Relaxed crystal structures

Ag2Zn3SiAs4 (P-3m1), relaxed in r2SCAN+rVV10:
{"group": "P-3m1", "cell": {"a": 3.919, "c": 14.892}, "sites": [["Ag", "2d", "1/3", "2/3", 0.0769], ["Zn", "1a", 0, 0, 0], ["Zn", "2d", "1/3", "2/3", 0.2565], ["Si", "1b", 0, 0, 0.5], ["As", "2c", 0, 0, 0.1859], ["As", "2d", "1/3", "2/3", 0.4166]]}

Ag2Zn3SiAs4 (I-42m), relaxed in r2SCAN+rVV10:
{"group": "I-42m", "cell": {"a": 5.846, "c": 11.851}, "sites": [["Si", "2a", 0, 0, 0], ["Zn", "2b", 0, 0, 0.5], ["Zn", "4d", 0, 0.5, 0.25], ["Ag", "4e", 0, 0, 0.2625], ["As", "8i", 0.2365, 0.2365, 0.114]]}

Ag2Zn3SiAs4 (I41/a), relaxed in r2SCAN+rVV10:
{"group": "I4_1/a", "origin": 1, "cell": {"a": 5.764, "c": 26.403}, "sites": [["Si", "4a", 0, 0, 0], ["Zn", "4b", 0, 0, 0.5], ["Ag", "8e", 0, 0, 0.1273], ["Zn", "8e", 0, 0, 0.6783], ["As", "16f", 0.2151, 0.2651, 0.0519]]}

Ag2Zn3SiAs4 (Pbca), relaxed in r2SCAN+rVV10:
{"group": "Pbca", "cell": {"a": 11.781, "b": 11.663, "c": 11.575}, "sites": [["Si", "8c", 0.3878, 0.1365, 0.3707], ["Ag", "8c", 0.3788, 0.3639, 0.1826], ["Zn", "8c", 0.1159, 0.3399, 0.3703], ["Zn", "8c", 0.1611, 0.3797, 0.1108], ["Ag", "8c", 0.1453, 0.0167, 0.3777], ["Zn", "8c", 0.3608, 0.1181, 0.0798], ["As", "8c", 0.2397, 0.2065, 0.2514], ["As", "8c", 0.964, 0.0013, 0.2623], ["As", "8c", 0.1805, 0.9984, 0.0094], ["As", "8c", 0.0043, 0.2658, 1.0188]]}

Ag2Zn3SiAs4 (Pmma), relaxed in r2SCAN+rVV10:
{"group": "Pmma", "cell": {"a": 3.964, "b": 3.937, "c": 102.902}, "sites": [["As", "2e", 0.25, 0, 0.0072], ["Zn", "2f", 0.25, 0.5, 0.0207], ["As", "2f", 0.75, 0.5, 0.0342], ["Si", "2e", 0.75, 0, 0.0476], ["As", "2e", 0.25, 0, 0.061], ["Zn", "2f", 0.25, 0.5, 0.0746], ["As", "2f", 0.75, 0.5, 0.088], ["As", "2e", 0.75, 0, 0.1025], ["Zn", "2e", 0.25, 0, 0.1159], ["As", "2f", 0.25, 0.5, 0.1295], ["Si", "2f", 0.75, 0.5, 0.1429], ["As", "2e", 0.75, 0, 0.1564], ["Zn", "2e", 0.25, 0, 0.1698], ["As", "2f", 0.25, 0.5, 0.1834], ["As", "2f", 0.75, 0.5, 0.1977], ["Zn", "2e", 0.75, 0, 0.2112], ["As", "2e", 0.25, 0, 0.2247], ["Si", "2f", 0.25, 0.5, 0.2382], ["As", "2f", 0.75, 0.5, 0.2516], ["Zn", "2e", 0.75, 0, 0.2652], ["As", "2e", 0.25, 0, 0.2785], ["As", "2f", 0.25, 0.5, 0.293], ["Zn", "2f", 0.75, 0.5, 0.3064], ["As", "2e", 0.75, 0, 0.32], ["Si", "2e", 0.25, 0, 0.3334], ["As", "2f", 0.25, 0.5, 0.3469], ["Zn", "2f", 0.75, 0.5, 0.3602], ["As", "2e", 0.75, 0, 0.3749], ["Zn", "2e", 0.25, 0, 0.3896], ["Zn", "2f", 0.75, 0.5, 0.3912], ["Ag", "2f", 0.25, 0.5, 0.4086], ["Ag", "2e", 0.75, 0, 0.4105], ["Zn", "2e", 0.25, 0, 0.4297], ["Ag", "2f", 0.75, 0.5, 0.43], ["Ag", "2f", 0.25, 0.5, 0.4496], ["Ag", "2e", 0.75, 0, 0.4499], ["Zn", "2e", 0.25, 0, 0.47], ["Ag", "2f", 0.75, 0.5, 0.4696], ["Ag", "2f", 0.25, 0.5, 0.4897], ["Ag", "2e", 0.75, 0, 0.4895]]}

Ag2Zn3SiAs4 (Pmma), relaxed in r2SCAN+rVV10:
{"group": "Pmma", "cell": {"a": 3.983, "b": 3.927, "c": 51.451}, "sites": [["As", "2e", 0.25, 0, 0.0142], ["Zn", "2f", 0.25, 0.5, 0.0414], ["As", "2f", 0.75, 0.5, 0.0682], ["Si", "2e", 0.75, 0, 0.0952], ["As", "2e", 0.25, 0, 0.1218], ["Zn", "2f", 0.25, 0.5, 0.1492], ["As", "2f", 0.75, 0.5, 0.1756], ["As", "2e", 0.75, 0, 0.2049], ["Zn", "2e", 0.25, 0, 0.2313], ["As", "2f", 0.25, 0.5, 0.2587], ["Si", "2f", 0.75, 0.5, 0.2853], ["As", "2e", 0.75, 0, 0.3123], ["Zn", "2e", 0.25, 0, 0.3387], ["As", "2f", 0.25, 0.5, 0.3683], ["Zn", "2f", 0.75, 0.5, 0.3976], ["Zn", "2e", 0.25, 0, 0.4006], ["Ag", "2e", 0.75, 0, 0.4356], ["Ag", "2f", 0.25, 0.5, 0.4388], ["Ag", "2e", 0.25, 0, 0.4796], ["Ag", "2f", 0.75, 0.5, 0.479]]}

Zn2SiAs4 (I41/amd), relaxed in r2SCAN+rVV10:
{"group": "I4_1/amd", "origin": 1, "cell": {"a": 3.934, "c": 39.355}, "sites": [["Si", "4a", 0, 0, 0], ["Zn", "8e", 0, 0, 0.5708], ["As", "8e", 0, 0, 0.1439], ["As", "8e", 0, 0, 0.7148]]}

Ag2Zn3SiAs4 (P1), relaxed in r2SCAN+rVV10:
{"group": "P1", "cell": {"a": 5.582, "b": 5.605, "c": 52.689, "alpha": 88.5, "beta": 88.48, "gamma": 90.18}, "sites": [["Zn", "1a", 0, 0, 0], ["Zn", "1a", 0.4983, 0.4987, 0.0052], ["As", "1a", 0.3251, 0.1438, 0.0257], ["As", "1a", 0.6619, 0.8431, 0.0257], ["As", "1a", 0.1419, 0.1357, 0.0676], ["As", "1a", 0.8235, 0.8297, 0.0676], ["Zn", "1a", 0.4768, 0.977, 0.0912], ["Zn", "1a", 0.9766, 0.4766, 0.0923], ["As", "1a", 0.6213, 0.3087, 0.1152], ["As", "1a", 0.3203, 0.6334, 0.1152], ["As", "1a", 0.614, 0.1204, 0.157], ["As", "1a", 0.3071, 0.8007, 0.157], ["Zn", "1a", 0.9543, 0.9544, 0.1817], ["Zn", "1a", 0.4546, 0.4547, 0.1806], ["As", "1a", 0.1102, 0.299, 0.2045], ["As", "1a", 0.787, 0.5983, 0.2045], ["As", "1a", 0.2715, 0.2883, 0.2465], ["As", "1a", 0.6047, 0.588, 0.2465], ["Zn", "1a", 0.4325, 0.9326, 0.2688], ["Zn", "1a", 0.9313, 0.4314, 0.2735], ["As", "1a", 0.6736, 0.1552, 0.2988], ["As", "1a", 0.1764, 0.695, 0.2988], ["Si", "1a", 0.9185, 0.9187, 0.3245], ["Zn", "1a", 0.4187, 0.4189, 0.3239], ["As", "1a", 0.1529, 0.1611, 0.3508], ["As", "1a", 0.6709, 0.6633, 0.3508], ["Si", "1a", 0.9055, 0.406, 0.3761], ["Zn", "1a", 0.4054, 0.9058, 0.3767], ["As", "1a", 0.1475, 0.6366, 0.4025], ["As", "1a", 0.6503, 0.1622, 0.4025], ["Si", "1a", 0.3925, 0.3931, 0.428], ["Zn", "1a", 0.8925, 0.8931, 0.4281], ["As", "1a", 0.1484, 0.1367, 0.4542], ["As", "1a", 0.6234, 0.6366, 0.4542], ["Si", "1a", 0.3794, 0.8803, 0.4798], ["Zn", "1a", 0.8794, 0.3803, 0.4797], ["As", "1a", 0.1229, 0.6364, 0.5058], ["As", "1a", 0.6228, 0.1113, 0.5058], ["Si", "1a", 0.8664, 0.8675, 0.5314], ["Zn", "1a", 0.3664, 0.3675, 0.5314], ["As", "1a", 0.097, 0.1113, 0.5575], ["As", "1a", 0.6227, 0.6108, 0.5575], ["Si", "1a", 0.8534, 0.3547, 0.5832], ["Zn", "1a", 0.3535, 0.8548, 0.5829], ["As", "1a", 0.099, 0.5859, 0.6091], ["As", "1a", 0.5947, 0.1107, 0.6091], ["Si", "1a", 0.3404, 0.3418, 0.6351], ["Zn", "1a", 0.8406, 0.8421, 0.6343], ["As", "1a", 0.0911, 0.0849, 0.6609], ["As", "1a", 0.5767, 0.586, 0.6609], ["Si", "1a", 0.3275, 0.8292, 0.6858], ["Zn", "1a", 0.8272, 0.3289, 0.6872], ["As", "1a", 0.0786, 0.5888, 0.7141], ["As", "1a", 0.5624, 0.0556, 0.7141], ["Zn", "1a", 0.8128, 0.8145, 0.7443], ["Zn", "1a", 0.3135, 0.3149, 0.7432], ["Zn", "1a", 0.3125, 0.8133, 0.7484], ["Zn", "1a", 0.8119, 0.3132, 0.7492], ["Ag", "1a", 0.0551, 0.0589, 0.7816], ["Ag", "1a", 0.5523, 0.049, 0.785], ["Ag", "1a", 0.0538, 0.5593, 0.7849], ["Ag", "1a", 0.5528, 0.5511, 0.7816], ["Ag", "1a", 0.2934, 0.2946, 0.8243], ["Ag", "1a", 0.7934, 0.2943, 0.8242], ["Ag", "1a", 0.2932, 0.7941, 0.8244], ["Ag", "1a", 0.7932, 0.7938, 0.8245], ["Ag", "1a", 0.0338, 0.0341, 0.8643], ["Ag", "1a", 0.5335, 0.0339, 0.865], ["Ag", "1a", 0.0329, 0.5338, 0.865], ["Ag", "1a", 0.533, 0.5338, 0.8645], ["Ag", "1a", 0.2726, 0.2681, 0.9069], ["Ag", "1a", 0.7737, 0.2761, 0.9044], ["Ag", "1a", 0.2732, 0.7717, 0.9044], ["Ag", "1a", 0.7731, 0.7782, 0.9069], ["Zn", "1a", 0.0138, 0.0144, 0.9425], ["Zn", "1a", 0.5147, 0.5143, 0.9409], ["Zn", "1a", 0.5136, 0.014, 0.945], ["Zn", "1a", 0.0136, 0.5141, 0.9428], ["As", "1a", 0.2577, 0.7391, 0.9726], ["As", "1a", 0.7557, 0.2745, 0.9728]]}

Ag2Zn3SiAs4 (Pmma), relaxed in r2SCAN+rVV10:
{"group": "Pmma", "cell": {"a": 4.024, "b": 3.925, "c": 102.228}, "sites": [["As", "2e", 0.25, 0, 0.0071], ["Zn", "2f", 0.25, 0.5, 0.0208], ["As", "2f", 0.75, 0.5, 0.0341], ["Si", "2e", 0.75, 0, 0.0477], ["As", "2e", 0.25, 0, 0.061], ["Zn", "2f", 0.25, 0.5, 0.0748], ["As", "2f", 0.75, 0.5, 0.0878], ["As", "2e", 0.75, 0, 0.1027], ["Zn", "2e", 0.25, 0, 0.1157], ["As", "2f", 0.25, 0.5, 0.1295], ["Si", "2f", 0.75, 0.5, 0.1428], ["As", "2e", 0.75, 0, 0.1564], ["Zn", "2e", 0.25, 0, 0.1695], ["As", "2f", 0.25, 0.5, 0.1842], ["Zn", "2f", 0.75, 0.5, 0.1974], ["Zn", "2e", 0.25, 0, 0.2014], ["As", "2e", 0.75, 0, 0.2146], ["Zn", "2f", 0.75, 0.5, 0.2293], ["As", "2f", 0.25, 0.5, 0.2425], ["Si", "2e", 0.25, 0, 0.2561], ["As", "2e", 0.75, 0, 0.2694], ["Zn", "2f", 0.75, 0.5, 0.2832], ["As", "2f", 0.25, 0.5, 0.2962], ["As", "2e", 0.25, 0, 0.311], ["Zn", "2e", 0.75, 0, 0.324], ["As", "2f", 0.75, 0.5, 0.3378], ["Si", "2f", 0.25, 0.5, 0.3511], ["As", "2e", 0.25, 0, 0.3647], ["Zn", "2e", 0.75, 0, 0.3777], ["As", "2f", 0.75, 0.5, 0.3927], ["Zn", "2f", 0.25, 0.5, 0.4073], ["Zn", "2e", 0.75, 0, 0.4089], ["Ag", "2e", 0.25, 0, 0.4264], ["Ag", "2f", 0.75, 0.5, 0.4279], ["Ag", "2f", 0.25, 0.5, 0.4481], ["Ag", "2e", 0.75, 0, 0.4483], ["Ag", "2e", 0.25, 0, 0.4688], ["Ag", "2f", 0.75, 0.5, 0.469], ["Ag", "2f", 0.25, 0.5, 0.4896], ["Ag", "2e", 0.75, 0, 0.4897]]}

Ag2Zn3SiAs4 (P-1), relaxed in r2SCAN+rVV10:
{"group": "P-1", "cell": {"a": 5.579, "b": 5.671, "c": 25.797, "alpha": 90.15, "beta": 95.68, "gamma": 90.8}, "sites": [["Ag", "2i", 0.1053, 0.058, 0.4053], ["Ag", "2i", 0.2137, 0.4019, 0.4816], ["Ag", "2i", 0.2186, 0.5664, 0.5892], ["Ag", "2i", 0.2292, 0.91, 0.5145], ["Zn", "2i", 0.0258, 0.0005, 0.0558], ["Zn", "2i", 0.0723, 0.5015, 0.157], ["Zn", "2i", 0.2034, 0.5188, 0.3725], ["Zn", "2i", 0.3567, 0.0149, 0.6315], ["Zn", "2i", 0.3765, 0.4919, 0.7338], ["Zn", "2i", 0.4756, 0.4978, 0.9463], ["Si", "2i", 0.1226, 0.0024, 0.2647], ["Si", "2i", 0.4264, 0.9966, 0.839], ["As", "2i", 0.0856, 0.2418, 0.6792], ["As", "2i", 0.1497, 0.7521, 0.7862], ["As", "2i", 0.1528, 0.6554, 0.9998], ["As", "2i", 0.2159, 0.2396, 0.892], ["As", "2i", 0.3155, 0.2433, 0.1076], ["As", "2i", 0.3463, 0.7584, 0.2131], ["As", "2i", 0.3874, 0.2484, 0.3182], ["As", "2i", 0.4729, 0.75, 0.4373]]}

Ag2Zn3SiAs4 (P-1), relaxed in r2SCAN+rVV10:
{"group": "P-1", "cell": {"a": 5.555, "b": 5.604, "c": 52.719, "alpha": 90.06, "beta": 87.25, "gamma": 89.16}, "sites": [["As", "2i", 0.1522, 0.6548, 0], ["Zn", "2i", 0.9875, 0.0005, 0.0276], ["Zn", "2i", 0.4879, 0.5004, 0.0267], ["As", "2i", 0.2407, 0.2423, 0.0527], ["As", "2i", 0.7115, 0.7595, 0.0527], ["Zn", "2i", 0.9648, 0.5012, 0.0774], ["Si", "2i", 0.4639, 0.0013, 0.0794], ["As", "2i", 0.2025, 0.7541, 0.1045], ["As", "2i", 0.7024, 0.2493, 0.1045], ["Si", "2i", 0.9407, 0.0021, 0.1303], ["Zn", "2i", 0.4398, 0.5021, 0.1321], ["As", "2i", 0.1647, 0.2448, 0.1564], ["As", "2i", 0.693, 0.7601, 0.1564], ["Zn", "2i", 0.9163, 0.5028, 0.1833], ["Zn", "2i", 0.4171, 0.0029, 0.1824], ["As", "2i", 0.5584, 0.346, 0.2097], ["As", "2i", 0.2506, 0.6605, 0.2096], ["Zn", "2i", 0.8926, 0.5048, 0.236], ["Zn", "2i", 0.3915, 0.0033, 0.2372], ["As", "2i", 0.6456, 0.7618, 0.2629], ["As", "2i", 0.114, 0.2466, 0.2628], ["Si", "2i", 0.8682, 0.0051, 0.2889], ["Zn", "2i", 0.3689, 0.5037, 0.2869], ["As", "2i", 0.6036, 0.2497, 0.3149], ["As", "2i", 0.1079, 0.7591, 0.3145], ["Zn", "2i", 0.8435, 0.5084, 0.3405], ["Si", "2i", 0.3435, 0.003, 0.3399], ["As", "2i", 0.091, 0.2493, 0.3663], ["As", "2i", 0.5637, 0.7557, 0.3671], ["Zn", "2i", 0.2981, 0.5123, 0.3929], ["Zn", "2i", 0.8408, 0.9841, 0.3901], ["Ag", "2i", 0.3898, 0.0588, 0.4101], ["Ag", "2i", 0.7236, 0.4162, 0.4125], ["As", "2i", 0.0343, 0.7472, 0.4238], ["Ag", "2i", 0.2973, 0.4061, 0.449], ["Ag", "2i", 0.7533, 0.0729, 0.4509], ["Ag", "2i", 0.2741, 0.9093, 0.4621], ["Ag", "2i", 0.7646, 0.5791, 0.463], ["Ag", "2i", 0.0043, 0.2479, 0.4943], ["Ag", "2i", 0.5018, 0.2489, 0.4946]]}

Zn3SiAs4 (Pmna), relaxed in r2SCAN+rVV10:
{"group": "Pmna", "cell": {"a": 22.425, "b": 5.545, "c": 5.512}, "sites": [["Zn", "4e", 0.0632, 0, 0], ["Zn", "4e", 0.3147, 0, 0], ["Zn", "4f", 0.4341, 0.5, 0], ["Si", "4f", 0.1893, 0.5, 0], ["As", "4g", 0.25, 0.2519, 0.25], ["As", "4h", 0, 0.158, 0.346], ["As", "8i", 0.127, 0.2565, 0.7639]]}

Ag2Zn3SiAs4 (Pmma), relaxed in r2SCAN:
{"group": "Pmma", "cell": {"a": 3.967, "b": 4.013, "c": 102.745}, "sites": [["As", "2e", 0.25, 0, 0.0074], ["Zn", "2f", 0.25, 0.5, 0.0205], ["As", "2f", 0.75, 0.5, 0.0341], ["As", "2e", 0.75, 0, 0.0484], ["Zn", "2e", 0.25, 0, 0.0618], ["As", "2f", 0.25, 0.5, 0.0751], ["As", "2f", 0.75, 0.5, 0.0898], ["Zn", "2e", 0.75, 0, 0.1028], ["As", "2e", 0.25, 0, 0.1174], ["Zn", "2f", 0.25, 0.5, 0.1308], ["Zn", "2e", 0.75, 0, 0.1345], ["As", "2f", 0.75, 0.5, 0.1477], ["Zn", "2f", 0.25, 0.5, 0.1624], ["As", "2e", 0.25, 0, 0.1756], ["Si", "2e", 0.75, 0, 0.1891], ["As", "2f", 0.75, 0.5, 0.2024], ["Zn", "2f", 0.25, 0.5, 0.2162], ["As", "2e", 0.25, 0, 0.2296], ["Si", "2e", 0.75, 0, 0.243], ["As", "2f", 0.75, 0.5, 0.2563], ["Zn", "2f", 0.25, 0.5, 0.27], ["As", "2e", 0.25, 0, 0.2835], ["Si", "2e", 0.75, 0, 0.2969], ["As", "2f", 0.75, 0.5, 0.3102], ["Zn", "2f", 0.25, 0.5, 0.3239], ["As", "2e", 0.25, 0, 0.3374], ["Si", "2e", 0.75, 0, 0.3508], ["As", "2f", 0.75, 0.5, 0.3642], ["Zn", "2f", 0.25, 0.5, 0.3775], ["As", "2e", 0.25, 0, 0.3923], ["Zn", "2e", 0.75, 0, 0.4069], ["Zn", "2f", 0.25, 0.5, 0.4083], ["Ag", "2f", 0.75, 0.5, 0.4259], ["Ag", "2e", 0.25, 0, 0.4275], ["Ag", "2f", 0.25, 0.5, 0.4479], ["Ag", "2e", 0.75, 0, 0.4478], ["Ag", "2e", 0.25, 0, 0.4687], ["Ag", "2f", 0.75, 0.5, 0.4686], ["Ag", "2f", 0.25, 0.5, 0.4896], ["Ag", "2e", 0.75, 0, 0.4895]]}

Ag2Zn3SiAs4 (P-1), relaxed in r2SCAN:
{"group": "P-1", "cell": {"a": 5.606, "b": 5.697, "c": 25.928, "alpha": 90.19, "beta": 95.66, "gamma": 90.75}, "sites": [["Ag", "2i", 0.1027, 0.0584, 0.4051], ["Ag", "2i", 0.2153, 0.4017, 0.4814], ["Ag", "2i", 0.217, 0.5667, 0.5885], ["Ag", "2i", 0.2299, 0.9105, 0.514], ["Zn", "2i", 0.0259, 0.0008, 0.056], ["Zn", "2i", 0.0723, 0.5023, 0.157], ["Zn", "2i", 0.2022, 0.5195, 0.3718], ["Zn", "2i", 0.3584, 0.0154, 0.6324], ["Zn", "2i", 0.377, 0.4916, 0.7342], ["Zn", "2i", 0.4755, 0.4978, 0.9461], ["Si", "2i", 0.1223, 0.0035, 0.2643], ["Si", "2i", 0.4265, 0.9962, 0.8392], ["As", "2i", 0.0854, 0.2405, 0.6798], ["As", "2i", 0.1501, 0.7523, 0.7865], ["As", "2i", 0.1522, 0.6545, 0.9999], ["As", "2i", 0.2163, 0.2391, 0.8921], ["As", "2i", 0.3156, 0.2435, 0.1076], ["As", "2i", 0.3463, 0.7599, 0.2129], ["As", "2i", 0.3863, 0.2489, 0.3177], ["As", "2i", 0.473, 0.7502, 0.4366]]}
